Relaxed structures from a DFT study of one CO molecule in amorphous Si4O5N2

They can include metastable forms, forms that only their symmetry keeps from distorting, and reference structures, such as a clean host or a free molecule. Many lattices were held, and may come from another functional. Learned potentials proposed many of the starting structures, and made any amorphous part.

A cell of the film with one added CO (1 C, 20 N, 51 O and 40 Si atoms), relaxed in r2SCAN+rVV10:
112
Lattice="11.5754 -0.0399 0.2041 -0.0436 11.2367 -0.0769 0.205 -0.0752 11.602" pbc="T T T"
N 1.147 5.138 0.275
O 4.805 6.019 0.337
Si 11.482 6.281 0.259
O 3.185 8.764 0.275
O 0.659 7.752 0.384
O 8.951 8 0.441
O 8.933 1.251 0.521
Si 10.393 0.545 0.69
O 6.297 0.977 0.998
Si 1.971 8.299 1.226
O 6.08 8.782 1.375
N 10.293 5.964 1.532
Si 2.422 0.089 1.765
Si 4.156 6.013 1.83
Si 1.826 5.392 1.903
Si 9.465 7.476 1.888
O 11.117 3.136 2.01
N 2.658 6.899 1.959
N 1.49 9.805 2.001
O 3.959 11.078 2.032
N 3.267 4.474 2.177
N 10.98 0.37 2.307
Si 5.31 0.808 2.283
N 1.914 1.647 2.436
O 10.495 8.679 2.41
Si 10.708 4.638 2.6
Si 0.186 1.887 2.665
O 4.665 2.236 2.717
O 5.358 6.622 2.74
Si 6.43 7.857 2.661
Si 11.445 9.981 2.732
N 8.097 7.319 2.9
Si 3.184 2.886 2.954
N 0.613 5.291 3.105
O 6.189 0.12 3.434
O 9.645 4.285 3.801
N 6.504 8.739 4.156
O 11.55 10.092 4.349
N 11.422 2.336 4.506
Si 8.046 8.013 4.49
N 2.736 3.061 4.606
O 9.099 9.213 4.627
Si 6.235 10.347 4.614
Si 0.549 5.819 4.735
O 8.691 1.931 4.786
Si 9.854 3.064 4.873
C 6.555 4.221 4.933
O 5.484 4.602 4.892
Si 1.12 2.987 5.264
O 10.626 6.469 5.298
Si 10.33 9.93 5.369
N 1.359 7.109 5.515
O 4.948 10.426 5.587
O 7.384 11.001 5.565
O 0.702 4.511 5.674
O 8.094 6.982 5.731
Si 8.554 0.837 6.001
O 9.992 0.101 6.07
O 4.556 1.7 6.113
Si 3.311 2.711 6.202
O 9.822 3.555 6.43
Si 11.339 7.471 6.396
O 10.719 8.934 6.552
N 1.693 2.273 6.722
Si 4.814 0.288 6.835
Si 1.887 7.201 7.146
O 2.607 8.631 7.196
O 3.791 3.837 7.267
Si 8 6.67 7.31
N 8.421 1.544 7.55
O 7.189 5.296 7.58
O 3.454 11.076 7.556
O 2.821 6.102 7.788
N 0.285 7.237 7.812
O 6.008 0.4 7.924
Si 9.556 2.816 7.871
O 7.126 7.881 7.905
O 9.402 6.576 8.115
Si 3.432 9.582 8.146
Si 1.027 2.436 8.297
O 4.955 9.075 8.331
O 10.974 2.318 8.445
O 6.327 2.948 8.434
Si 2.994 4.64 8.424
Si 7.023 1.482 8.54
Si 7.22 4.242 8.815
Si 5.894 7.928 8.925
O 8.787 3.773 8.952
N 1.543 3.912 9.04
Si 10.563 7.191 9.114
O 1.623 1.221 9.225
O 5.039 6.594 9.175
O 2.789 9.633 9.602
O 9.877 8.582 9.671
N 3.674 4.655 10.012
O 7.368 1.254 10.107
O 6.569 4.822 10.181
Si 5.086 5.5 10.39
O 10.991 6.282 10.404
O 6.514 8.101 10.409
Si 2.176 4.097 10.68
Si 1.701 1.258 10.842
Si 3.518 10.021 10.98
O 5.141 10.235 10.995
Si 9.334 9.215 11.076
N 7.872 10.146 11.249
O 2.371 2.646 11.346
Si 7.723 0.606 11.546
O 11.714 1.29 11.484
Si 6.404 9.296 11.466
N 2.636 0.084 11.636
O 10.501 10.21 11.595

A cell of the film with one added CO (1 C, 20 N, 51 O and 40 Si atoms), relaxed in r2SCAN+rVV10:
112
Lattice="11.5754 -0.0399 0.2041 -0.0436 11.2367 -0.0769 0.205 -0.0752 11.602" pbc="T T T"
N 1.15 5.137 0.282
O 4.797 6.016 0.323
Si 11.487 6.281 0.262
O 3.189 8.764 0.276
O 0.666 7.75 0.388
O 8.95 8 0.442
O 8.93 1.246 0.523
Si 10.391 0.542 0.69
O 6.295 0.981 0.992
Si 1.978 8.297 1.229
O 6.083 8.792 1.374
N 10.297 5.966 1.533
Si 2.423 0.089 1.766
Si 4.164 6.008 1.821
Si 1.831 5.394 1.91
Si 9.471 7.478 1.887
O 11.117 3.141 2.017
N 2.669 6.899 1.964
N 1.495 9.803 2.005
O 3.96 11.08 2.03
N 3.271 4.472 2.177
N 10.982 0.37 2.307
Si 5.311 0.81 2.279
N 1.915 1.646 2.439
O 10.502 8.68 2.408
Si 10.711 4.644 2.606
Si 6.441 7.859 2.649
Si 0.187 1.888 2.666
O 4.666 2.235 2.721
O 5.384 6.612 2.709
Si 11.45 9.98 2.732
N 8.106 7.325 2.899
Si 3.187 2.886 2.956
N 0.616 5.298 3.111
O 6.194 0.116 3.423
O 9.648 4.295 3.811
N 6.502 8.737 4.148
O 11.554 10.09 4.349
N 11.422 2.337 4.508
Si 8.048 8.02 4.487
N 2.739 3.06 4.61
O 9.093 9.228 4.613
Si 6.233 10.347 4.605
Si 0.549 5.829 4.742
O 8.662 1.973 4.797
Si 9.861 3.072 4.88
O 4.361 5.884 5.195
Si 1.121 2.992 5.266
O 10.623 6.476 5.3
Si 10.323 9.943 5.359
N 1.349 7.121 5.526
O 4.946 10.429 5.578
O 7.379 11.01 5.556
O 0.707 4.517 5.675
O 8.104 7 5.735
C 4.927 6.576 5.896
O 9.986 0.124 6.038
Si 8.542 0.852 5.993
O 4.555 1.703 6.121
Si 3.309 2.71 6.207
O 9.833 3.555 6.439
Si 11.327 7.486 6.397
O 10.698 8.947 6.548
N 1.69 2.274 6.726
Si 4.815 0.286 6.832
Si 1.867 7.209 7.162
O 2.62 8.621 7.2
O 3.781 3.846 7.267
Si 8 6.665 7.309
N 8.42 1.543 7.549
O 7.197 5.281 7.555
O 3.455 11.07 7.552
O 2.777 6.099 7.82
N 0.269 7.262 7.816
O 6.01 0.396 7.921
Si 9.556 2.811 7.876
O 7.153 7.876 7.936
O 9.404 6.557 8.115
Si 3.442 9.578 8.147
Si 1.022 2.427 8.302
O 4.967 9.079 8.329
O 6.323 2.944 8.433
Si 2.978 4.633 8.432
Si 7.021 1.479 8.539
O 10.971 2.304 8.451
Si 7.218 4.239 8.802
Si 5.894 7.92 8.919
O 8.784 3.768 8.954
N 1.533 3.9 9.052
Si 10.551 7.188 9.117
O 1.624 1.211 9.226
O 5.029 6.588 9.159
O 2.794 9.629 9.601
O 9.862 8.578 9.67
N 3.67 4.646 10.012
O 7.37 1.253 10.104
O 6.567 4.827 10.165
Si 5.081 5.497 10.378
O 10.995 6.284 10.406
O 6.488 8.091 10.416
Si 2.175 4.09 10.689
Si 1.698 1.253 10.844
Si 3.518 10.021 10.98
O 5.139 10.243 10.995
Si 9.328 9.214 11.075
N 7.866 10.144 11.241
O 2.37 2.639 11.352
Si 7.721 0.604 11.543
O 11.711 1.29 11.484
Si 6.397 9.297 11.461
N 2.63 0.078 11.637
O 10.497 10.208 11.593

A cell of the film with one added CO (1 C, 20 N, 51 O and 40 Si atoms), relaxed in r2SCAN+rVV10:
112
Lattice="11.5754 -0.0399 0.2041 -0.0436 11.2367 -0.0769 0.205 -0.0752 11.602" pbc="T T T"
N 2.43 0.212 0.067
N 1.13 5.181 0.304
Si 11.46 6.314 0.288
O 3.159 8.801 0.279
O 4.808 6.055 0.368
O 0.637 7.787 0.403
O 8.909 8.011 0.491
O 8.931 1.264 0.555
Si 10.386 0.551 0.725
O 6.285 1.021 1.011
Si 1.956 8.33 1.239
O 6.036 8.79 1.398
N 10.275 5.989 1.562
Si 2.416 0.12 1.796
Si 1.812 5.428 1.927
Si 4.143 6.041 1.854
Si 9.44 7.494 1.932
O 11.115 3.16 2.038
N 2.647 6.934 1.974
N 1.48 9.834 2.024
O 3.954 11.109 2.063
N 3.252 4.508 2.199
N 10.977 0.394 2.344
Si 5.303 0.846 2.299
O 10.489 8.688 2.444
N 1.909 1.676 2.472
Si 10.7 4.663 2.623
Si 0.182 1.912 2.698
O 4.657 2.272 2.732
Si 6.395 7.88 2.693
O 5.333 6.635 2.788
Si 11.436 9.996 2.762
N 8.064 7.347 2.933
Si 3.179 2.92 2.977
N 0.602 5.322 3.131
O 6.191 0.158 3.443
O 9.633 4.308 3.818
N 6.46 8.776 4.182
O 11.534 10.091 4.383
N 11.424 2.369 4.54
Si 8.009 8.063 4.508
N 2.749 3.102 4.633
O 9.041 9.29 4.581
Si 6.212 10.393 4.631
O 8.669 1.993 4.815
Si 0.533 5.85 4.761
Si 9.858 3.1 4.899
Si 1.131 3.025 5.292
O 10.591 6.447 5.325
Si 10.278 9.948 5.362
N 1.303 7.161 5.545
O 4.922 10.503 5.598
O 7.359 11.051 5.587
O 0.718 4.548 5.701
O 8.089 7.049 5.758
Si 8.534 0.883 6.017
O 9.967 0.129 6.065
O 4.576 1.783 6.183
Si 3.322 2.784 6.238
O 9.82 3.607 6.449
Si 11.267 7.475 6.42
O 10.572 8.906 6.534
N 1.709 2.331 6.757
Si 4.815 0.348 6.867
Si 1.832 7.282 7.175
O 2.535 8.721 7.212
O 3.774 3.956 7.269
Si 7.964 6.699 7.326
N 8.421 1.596 7.564
O 7.159 5.316 7.571
O 3.45 11.142 7.583
O 2.783 6.207 7.842
N 0.228 7.29 7.838
Si 9.552 2.871 7.89
O 7.092 7.909 7.923
O 6.018 0.424 7.952
O 9.361 6.584 8.141
Si 3.395 9.645 8.16
Si 1.041 2.522 8.325
O 4.908 9.1 8.335
O 11.569 10.589 8.449
O 10.985 2.403 8.462
O 6.317 2.97 8.475
Si 2.982 4.735 8.451
Si 7.03 1.511 8.568
Si 7.201 4.278 8.822
Si 5.86 7.969 8.94
C 10.575 10.929 8.884
O 8.772 3.821 8.967
N 1.533 4 9.065
Si 10.516 7.194 9.148
O 5.019 6.629 9.197
O 1.665 1.334 9.266
O 2.764 9.701 9.622
O 9.809 8.56 9.732
N 3.666 4.705 10.04
O 7.382 1.275 10.13
O 6.564 4.869 10.191
Si 5.082 5.542 10.417
O 10.969 6.29 10.431
O 6.482 8.146 10.422
Si 2.166 4.154 10.707
Si 1.702 1.315 10.881
Si 3.501 10.069 11
O 5.123 10.276 11.022
Si 9.296 9.226 11.133
N 7.847 10.168 11.302
O 2.34 2.711 11.399
O 11.705 1.28 11.495
Si 6.374 9.325 11.498
Si 7.719 0.631 11.574
O 10.479 10.198 11.669

A cell of the film with one added CO (1 C, 20 N, 51 O and 40 Si atoms), relaxed in r2SCAN+rVV10:
112
Lattice="11.5754 -0.0399 0.2041 -0.0436 11.2367 -0.0769 0.205 -0.0752 11.602" pbc="T T T"
N 1.195 5.096 0.218
Si 11.534 6.243 0.203
O 3.234 8.723 0.225
O 4.841 6.002 0.275
O 0.71 7.714 0.325
O 9 7.953 0.384
O 8.979 1.194 0.464
Si 10.442 0.499 0.634
O 6.344 0.929 0.945
Si 2.02 8.255 1.173
O 6.127 8.724 1.319
C 7.873 3.949 1.438
N 10.353 5.935 1.483
O 6.755 4.09 1.578
Si 2.467 0.045 1.712
Si 1.873 5.348 1.847
Si 4.205 5.968 1.774
Si 9.516 7.438 1.835
N 2.705 6.855 1.907
N 1.536 9.763 1.947
O 11.158 3.095 1.964
O 4.004 11.026 1.977
N 3.316 4.429 2.116
Si 5.353 0.757 2.229
N 11.026 0.33 2.253
N 1.959 1.604 2.386
O 10.539 8.645 2.356
Si 10.748 4.598 2.546
Si 0.231 1.846 2.614
Si 6.475 7.806 2.612
O 4.705 2.179 2.671
O 5.399 6.574 2.698
Si 11.492 9.942 2.678
N 8.147 7.272 2.844
Si 3.232 2.843 2.898
N 0.661 5.246 3.049
O 6.236 0.065 3.374
O 9.707 4.263 3.777
N 6.555 8.691 4.104
O 11.597 10.053 4.294
Si 8.097 7.964 4.436
N 11.471 2.293 4.458
N 2.79 3.033 4.552
O 9.144 9.169 4.578
Si 6.283 10.299 4.559
Si 0.595 5.788 4.675
O 8.712 1.937 4.75
Si 9.916 3.033 4.837
Si 1.171 2.957 5.21
O 10.677 6.451 5.234
Si 10.373 9.899 5.31
N 1.41 7.075 5.458
O 4.998 10.378 5.533
O 7.428 10.971 5.503
O 0.744 4.479 5.616
O 8.149 6.93 5.672
Si 8.59 0.813 5.944
O 10.031 0.08 5.989
O 4.6 1.653 6.054
Si 3.361 2.669 6.146
Si 11.391 7.448 6.335
O 9.881 3.514 6.396
O 10.772 8.913 6.501
N 1.742 2.238 6.667
Si 4.861 0.243 6.778
Si 1.931 7.159 7.092
O 2.658 8.584 7.148
O 3.847 3.801 7.204
Si 8.044 6.611 7.248
N 8.467 1.502 7.502
O 7.24 5.231 7.507
O 3.5 11.032 7.499
O 2.86 6.055 7.73
Si 9.604 2.771 7.833
N 0.326 7.199 7.752
O 7.168 7.822 7.84
O 6.055 0.357 7.867
O 9.442 6.524 8.064
Si 3.483 9.54 8.094
Si 1.076 2.393 8.244
O 5.009 9.039 8.274
O 11.023 2.268 8.404
O 6.368 2.9 8.398
Si 3.045 4.596 8.366
Si 7.067 1.436 8.491
Si 7.263 4.198 8.758
O 8.829 3.725 8.912
Si 5.941 7.884 8.864
N 1.594 3.867 8.984
O 5.074 6.558 9.113
Si 10.606 7.144 9.055
O 1.676 1.177 9.17
O 9.921 8.536 9.613
O 2.842 9.591 9.551
N 3.724 4.611 9.955
O 7.413 1.202 10.057
O 6.616 4.797 10.119
Si 5.128 5.468 10.332
O 11.042 6.24 10.347
O 6.564 8.051 10.348
Si 2.225 4.055 10.625
Si 1.751 1.215 10.788
Si 3.569 9.978 10.929
O 5.193 10.186 10.944
Si 9.383 9.167 11.02
N 7.919 10.093 11.196
O 2.418 2.604 11.292
O 11.763 1.245 11.429
Si 6.452 9.241 11.412
Si 7.768 0.549 11.493
O 10.551 10.163 11.538
N 2.686 0.043 11.583

A cell of the film with one added CO (1 C, 20 N, 51 O and 40 Si atoms), relaxed in r2SCAN+rVV10:
112
Lattice="11.6314 -0.2561 0.1706 -0.2457 10.8403 -0.216 0.1691 -0.2202 11.2723" pbc="T T T"
Si 8.274 3.298 0.13
O 3.534 6.242 0.186
O 6.771 9.873 0.199
N 11.212 9.044 0.429
N 8.315 8.066 0.638
O 5.247 1.022 0.843
O 7.942 4.71 0.898
O 2.027 8.16 0.851
O 10.854 0.735 0.985
O 5.429 4.89 1.022
N 2.62 1.909 1.25
O 8.951 2.37 1.28
Si 9.828 8.455 1.31
Si 3.003 7.041 1.498
Si 0.609 8.648 1.482
Si 7.584 9.432 1.571
O 0.084 3.094 1.828
Si 4.086 1.368 1.927
Si 6.755 4.987 1.941
Si 10.368 1.895 1.966
N 10.848 7.401 2.205
N 9.076 9.697 2.342
Si 1.538 2.608 2.426
O 4.268 7.54 2.414
O 2.044 6.287 2.539
O 6.681 6.445 2.638
O 6.441 9.661 2.68
O 4.535 2.618 2.843
N 1.05 9.546 2.832
O 3.755 0.113 2.943
O 6.809 3.877 3.109
O 2.027 3.882 3.319
Si 5.342 6.898 3.45
O 6.609 1.349 3.647
N 1.393 1.366 3.593
N 10.166 1.369 3.575
Si 2.323 -0.083 3.695
O 11.428 5.158 3.691
Si 1.423 5.322 3.668
Si 10.659 6.597 3.695
Si 5.848 2.756 3.753
Si 9.601 -0.237 3.981
Si 6.717 -0.168 4.154
O 4.678 5.598 4.209
O 9.114 6.361 4.179
Si 0.324 9.399 4.407
Si 11.545 1.111 4.622
O 5.892 7.859 4.616
N 10.734 10.317 4.761
N 7.958 10.552 4.777
N 11.509 7.544 4.882
O 5.228 10.311 4.89
N 1.797 10.108 5.113
O 1.702 5.857 5.203
N 5.42 3.194 5.356
Si 5.378 4.932 5.531
O 6.867 5.555 5.544
Si 8.447 5.807 5.563
O 0.118 2.325 5.73
Si 5.276 8.891 5.674
O 9.109 4.367 5.867
Si 0.755 6.977 5.933
O 3.785 8.464 5.994
O 9.09 1.87 6.387
Si 8.197 0.544 6.502
Si 2.489 9.311 6.464
O 6.729 1.181 6.702
Si 5.422 2.122 6.71
O 8.77 6.823 6.787
O 1.476 8.102 6.834
O 4.61 5.36 6.891
O 4.236 1.056 7.048
O 6.134 9.016 7.015
Si 9.066 3.328 7.088
O 11.297 6.103 7.114
Si 11.542 1.998 7.504
N 8.308 10.466 7.705
O 11.139 0.432 7.827
Si 10.04 6.902 7.796
O 2.875 10.025 7.896
N 10.483 3.273 7.985
O 10.299 8.505 8.005
O 1.31 2.663 8.051
N 5.35 3.08 8.088
O 7.881 3.741 8.145
Si 9.925 10.104 8.243
Si 4.511 4.561 8.308
Si 6.847 9.716 8.292
Si 4.23 0.308 8.529
O 2.964 4.592 8.736
O 9.815 5.873 9.069
O 3.71 7.571 9.065
N 5.873 -0.077 9.203
Si 6.6 3.532 9.15
Si 1.64 3.789 9.183
O 7.384 8.471 9.213
Si 10.489 4.377 9.306
C 2.596 7.52 9.31
O 0.427 4.812 9.503
N 5.609 4.938 9.591
O 10.152 10.293 9.833
N 3.955 1.236 9.966
O 9.623 3.579 10.423
O 1.402 0.328 10.493
Si 5.673 1.101 10.522
N 6.986 2.44 10.473
O 1.873 2.969 10.533
Si 2.495 1.51 10.843
Si 7.237 8.156 10.782
Si 11.335 10.345 10.948
Si 5.251 5.692 11.07
O 6.062 7.098 11.083

A cell of the film with one added CO (1 C, 20 N, 51 O and 40 Si atoms), relaxed in r2SCAN+rVV10:
112
Lattice="11.6314 -0.2561 0.1706 -0.2457 10.8403 -0.216 0.1691 -0.2202 11.2723" pbc="T T T"
Si 8.255 3.284 0.108
O 3.533 6.313 0.145
O 6.768 9.871 0.18
N 11.222 9.078 0.464
C 0.265 5.497 0.638
N 8.332 8.084 0.644
O 5.25 1.015 0.85
O 7.901 4.706 0.838
O 10.759 5.22 0.799
O 10.821 0.763 0.945
O 2.003 8.168 0.872
O 5.395 4.914 1.023
N 2.621 1.913 1.25
O 8.944 2.401 1.289
Si 9.83 8.502 1.342
Si 3.02 7.073 1.495
Si 0.619 8.706 1.532
Si 7.571 9.449 1.56
Si 4.09 1.377 1.931
O 0.091 3.066 1.85
Si 6.743 4.985 1.915
Si 10.355 1.896 1.964
N 10.848 7.521 2.307
N 9.053 9.745 2.331
Si 1.552 2.612 2.442
O 4.325 7.569 2.368
O 2.15 6.354 2.642
O 6.705 6.437 2.627
O 6.422 9.667 2.664
O 4.539 2.64 2.827
N 1.104 9.564 2.888
O 3.776 0.145 2.98
O 6.814 3.873 3.084
O 2.03 3.909 3.304
Si 5.364 6.908 3.427
O 6.6 1.347 3.648
N 1.416 1.378 3.619
N 10.165 1.371 3.572
Si 5.851 2.761 3.742
O 11.47 5.218 3.687
Si 1.463 5.354 3.696
Si 2.359 -0.064 3.758
Si 10.682 6.649 3.752
Si 9.593 -0.229 3.986
Si 6.705 -0.174 4.147
O 4.687 5.611 4.19
O 9.135 6.387 4.208
Si 0.349 9.412 4.45
Si 11.546 1.111 4.609
O 5.915 7.86 4.604
N -0.089 7.817 4.779
N 10.737 10.318 4.75
N 7.945 10.539 4.772
O 5.223 10.301 4.891
N 1.812 10.115 5.183
N 5.413 3.193 5.346
O 1.708 5.834 5.255
Si 5.377 4.936 5.514
O 6.869 5.548 5.524
Si 8.445 5.804 5.565
O 0.106 2.326 5.713
Si 5.282 8.877 5.668
O 9.105 4.359 5.848
Si 0.776 6.963 5.989
O 3.794 8.429 5.979
O 9.067 1.858 6.343
Si 8.181 0.534 6.493
Si 2.514 9.269 6.511
O 6.714 1.172 6.701
Si 5.404 2.112 6.702
O 8.749 6.803 6.805
O 4.619 5.37 6.878
O 1.511 8.062 6.911
O 6.128 9.01 7.019
O 4.228 1.036 7.06
Si 9.046 3.307 7.056
O 11.286 6.088 7.132
Si 11.536 1.975 7.482
N 8.308 10.463 7.694
O 11.136 0.409 7.803
Si 10.024 6.883 7.806
N 10.465 3.24 7.946
O 2.946 9.95 7.944
O 1.312 2.626 8.021
O 10.289 8.486 8.005
N 5.331 3.076 8.074
O 7.862 3.72 8.117
Si 9.923 10.089 8.231
Si 4.503 4.563 8.289
Si 6.854 9.711 8.29
Si 4.25 0.287 8.543
O 2.95 4.602 8.693
Si 6.584 3.522 9.135
Si 1.645 3.768 9.133
O 9.792 5.842 9.071
N 5.887 -0.086 9.212
O 7.411 8.469 9.205
Si 10.458 4.335 9.262
O 0.411 4.776 9.403
N 5.593 4.934 9.581
O 10.163 10.275 9.818
N 3.962 1.225 9.97
O 9.583 3.504 10.351
O 1.401 0.34 10.491
Si 5.675 1.093 10.528
N 6.965 2.429 10.462
O 1.881 2.972 10.5
Si 2.501 1.516 10.84
Si 7.262 8.154 10.774
Si 11.335 10.358 10.941
Si 5.241 5.706 11.055
O 6.091 7.09 11.051

A cell of the film with one added CO (1 C, 20 N, 51 O and 40 Si atoms), relaxed in r2SCAN+rVV10:
112
Lattice="11.6314 -0.2561 0.1706 -0.2457 10.8403 -0.216 0.1691 -0.2202 11.2723" pbc="T T T"
Si 8.249 3.363 0.094
O 3.505 6.305 0.156
O 6.748 9.947 0.158
N 11.183 9.106 0.39
N 8.284 8.135 0.601
O 5.223 1.092 0.805
O 1.995 8.218 0.816
O 7.923 4.774 0.865
O 10.835 0.796 0.954
O 5.411 4.962 0.982
N 2.594 1.974 1.211
O 8.926 2.429 1.239
Si 9.798 8.52 1.272
Si 0.579 8.712 1.444
Si 2.977 7.107 1.468
Si 7.557 9.505 1.532
O 0.057 3.16 1.789
Si 4.062 1.438 1.89
Si 10.343 1.958 1.929
Si 6.734 5.057 1.903
N 10.818 7.466 2.167
N 9.049 9.763 2.305
Si 1.511 2.675 2.387
O 4.246 7.611 2.376
O 2.023 6.36 2.517
O 6.659 6.516 2.598
O 6.413 9.739 2.639
O 4.511 2.69 2.803
N 1.022 9.614 2.792
O 3.73 0.183 2.905
O 6.783 3.95 3.075
O 2.001 3.95 3.277
Si 5.321 6.97 3.411
N 10.14 1.436 3.538
N 1.366 1.434 3.554
O 6.584 1.423 3.613
Si 1.395 5.386 3.634
Si 2.297 -0.016 3.654
Si 5.822 2.829 3.716
O 11.401 5.223 3.653
Si 10.633 6.663 3.658
Si 9.575 -0.171 3.944
Si 6.691 -0.095 4.117
O 9.089 6.431 4.147
O 4.655 5.671 4.173
Si 0.3 9.466 4.368
Si 11.519 1.177 4.585
O 5.876 7.932 4.575
N 10.709 10.383 4.723
N 11.486 7.61 4.844
O 5.203 10.382 4.853
N 8.177 -0.219 4.956
N 1.775 10.175 5.072
O 1.671 5.914 5.173
N 5.393 3.268 5.319
Si 5.354 5.005 5.495
O 6.844 5.628 5.509
Si 8.424 5.878 5.532
Si 5.254 8.96 5.634
O 0.092 2.392 5.692
O 9.085 4.437 5.834
Si 0.729 7.042 5.896
O 3.764 8.528 5.949
O 9.064 1.94 6.35
Si 2.469 9.377 6.421
Si 8.171 0.614 6.465
O 6.704 1.253 6.665
Si 5.397 2.194 6.673
O 8.748 6.892 6.756
O 1.454 8.171 6.791
O 4.587 5.435 6.855
O 4.212 1.127 7.011
O 6.108 9.086 6.978
Si 9.039 3.396 7.053
O 11.275 6.173 7.084
Si 11.515 2.064 7.467
O 11.113 0.497 7.789
Si 10.018 6.971 7.766
N 8.529 -0.305 7.883
N 10.458 3.339 7.949
O 2.858 10.087 7.855
O 1.282 2.725 8.016
O 10.276 8.573 7.977
N 5.324 3.152 8.05
O 7.856 3.812 8.111
Si 9.899 10.173 8.208
Si 4.484 4.634 8.27
Si 6.822 9.785 8.254
Si 4.207 0.376 8.49
O 2.935 4.659 8.691
O 9.793 5.94 9.038
O 3.57 7.596 9.035
Si 6.572 3.604 9.115
Si 1.615 3.853 9.145
N 5.849 -0.009 9.165
O 7.359 8.539 9.175
Si 10.463 4.441 9.27
C 2.456 7.559 9.278
O 0.401 4.874 9.469
N 5.58 5.01 9.555
O 10.125 10.367 9.798
N 3.93 1.301 9.927
N 6.959 2.51 10.436
O 9.599 3.641 10.386
O 1.377 0.391 10.455
Si 5.647 1.17 10.485
O 1.853 3.035 10.495
Si 7.207 8.228 10.744
Si 2.47 1.575 10.805
Si 5.223 5.764 11.034
O 6.024 7.176 11.042
Si 11.556 -0.431 11.127

A cell of the film with one added CO (1 C, 20 N, 51 O and 40 Si atoms), relaxed in r2SCAN+rVV10:
112
Lattice="11.6314 -0.2561 0.1706 -0.2457 10.8403 -0.216 0.1691 -0.2202 11.2723" pbc="T T T"
O 3.514 6.289 0.117
Si 8.232 3.269 0.159
O 6.764 9.82 0.217
N 11.206 9.044 0.478
N 8.316 8.022 0.665
O 5.243 0.992 0.918
O 7.871 4.698 0.878
O 2.013 8.179 0.859
O 10.762 0.718 0.991
O 5.356 4.877 1.054
N 2.614 1.88 1.294
O 8.895 2.372 1.338
Si 9.821 8.433 1.34
Si 2.98 7.031 1.463
Si 0.603 8.64 1.525
Si 7.566 9.382 1.595
O 0.043 3.055 1.834
Si 6.704 4.959 1.949
Si 4.072 1.346 1.995
Si 10.315 1.871 1.996
N 10.843 7.386 2.236
Si 1.493 2.569 2.437
O 2.003 6.225 2.448
O 4.227 7.476 2.432
N 9.053 9.662 2.367
O 6.645 6.411 2.658
O 6.419 9.61 2.701
O 4.525 2.583 2.928
N 1.05 9.498 2.9
O 3.726 0.098 3.015
O 6.8 3.838 3.104
O 1.979 3.856 3.316
Si 5.303 6.846 3.476
N 1.318 1.318 3.585
N 10.116 1.34 3.604
Si 1.403 5.317 3.631
O 6.622 1.299 3.654
O 11.408 5.142 3.7
Si 10.642 6.582 3.722
Si 2.293 -0.107 3.759
Si 5.876 2.712 3.79
Si 9.571 -0.276 4.003
Si 6.704 -0.217 4.174
O 4.676 5.527 4.243
O 9.1 6.32 4.193
Si 0.297 9.372 4.464
Si 11.493 1.079 4.645
O 5.842 7.822 4.636
N 10.7 10.286 4.785
N 7.938 10.493 4.805
N 11.461 7.524 4.934
O 5.218 10.281 4.917
O 1.717 5.905 5.138
N 1.759 10.089 5.19
N 5.528 3.143 5.414
O 2.842 2.261 5.545
O 6.875 5.551 5.549
Si 5.411 4.885 5.564
Si 8.454 5.766 5.582
Si 5.25 8.86 5.701
O 0.069 2.273 5.772
C 2.591 3.295 5.942
O 9.089 4.313 5.895
Si 0.75 6.946 5.948
O 3.759 8.437 6.019
O 9.081 1.813 6.416
Si 8.204 0.475 6.533
Si 2.467 9.264 6.534
O 6.749 1.11 6.779
Si 5.444 2.043 6.764
O 8.787 6.774 6.806
O 4.654 5.33 6.924
O 1.461 8.047 6.888
O 6.107 8.975 7.049
O 4.307 0.921 7.127
Si 9.034 3.273 7.116
O 11.309 6.028 7.126
Si 11.496 1.932 7.552
N 8.314 10.387 7.725
O 11.126 0.358 7.848
Si 10.056 6.835 7.814
N 10.447 3.214 8.025
O 10.318 8.434 8.041
O 2.887 9.921 7.989
O 1.25 2.583 8.14
N 5.304 3.018 8.125
O 7.841 3.679 8.168
Si 4.485 4.515 8.322
Si 6.85 9.654 8.323
Si 9.924 10.027 8.27
Si 4.253 0.202 8.608
O 2.926 4.574 8.712
O 9.812 5.815 9.089
Si 6.561 3.474 9.18
Si 1.631 3.754 9.217
O 7.401 8.404 9.23
N 5.889 -0.161 9.284
Si 10.467 4.316 9.343
O 0.402 4.752 9.551
N 5.579 4.887 9.611
O 10.141 10.234 9.856
N 3.962 1.151 10.026
O 1.365 0.347 10.538
N 6.958 2.391 10.508
O 9.598 3.529 10.462
Si 5.673 1.033 10.589
O 1.954 2.97 10.569
Si 7.248 8.105 10.801
Si 2.505 1.484 10.885
Si 11.308 10.335 10.982
Si 5.225 5.665 11.074
O 6.072 7.048 11.09
